Relaxed surfaces of AlHgPd2 (P4/mmm)

Miller indices refer to the conventional cell with roughly a = 3.0 Å, c = 6.7 Å. A slab's termination, or an adsorbate's site, needn't be the most stable one. Unless it was free, the lattice is the bulk crystal's, which may come from another functional.

A (001) slab (4 Al, 4 Hg and 8 Pd atoms), relaxed in r2SCAN:
16
Lattice="4.2313 0 0 0 4.2313 0 0 0 28.4699" pbc="T T F"
Hg 0 0 7.367
Pd 2.116 0 9.24
Pd 0 2.116 9.24
Al 0 0 10.733
Al 2.116 2.116 10.659
Pd 2.116 0 12.182
Pd 0 2.116 12.182
Hg 2.116 2.116 14.211
Hg 0 0 14.258
Pd 2.116 0 16.288
Pd 0 2.116 16.288
Al 2.116 2.116 17.737
Al 0 0 17.811
Pd 2.116 0 19.23
Pd 0 2.116 19.23
Hg 2.116 2.116 21.103

A (001) slab (2 Al, 2 Hg and 4 Pd atoms), relaxed in r2SCAN with the first 3 atoms held:
8
Lattice="2.992 0 0 0 2.992 0 0 0 26.4084" pbc="T T F"
Al 0 0 10.687
Pd 1.496 1.496 12.173
Hg 0 0 14.235
Hg 0 0 7.059
Pd 1.496 1.496 9.177
Pd 1.496 1.496 16.277
Al 0 0 17.851
Pd 1.496 1.496 19.253
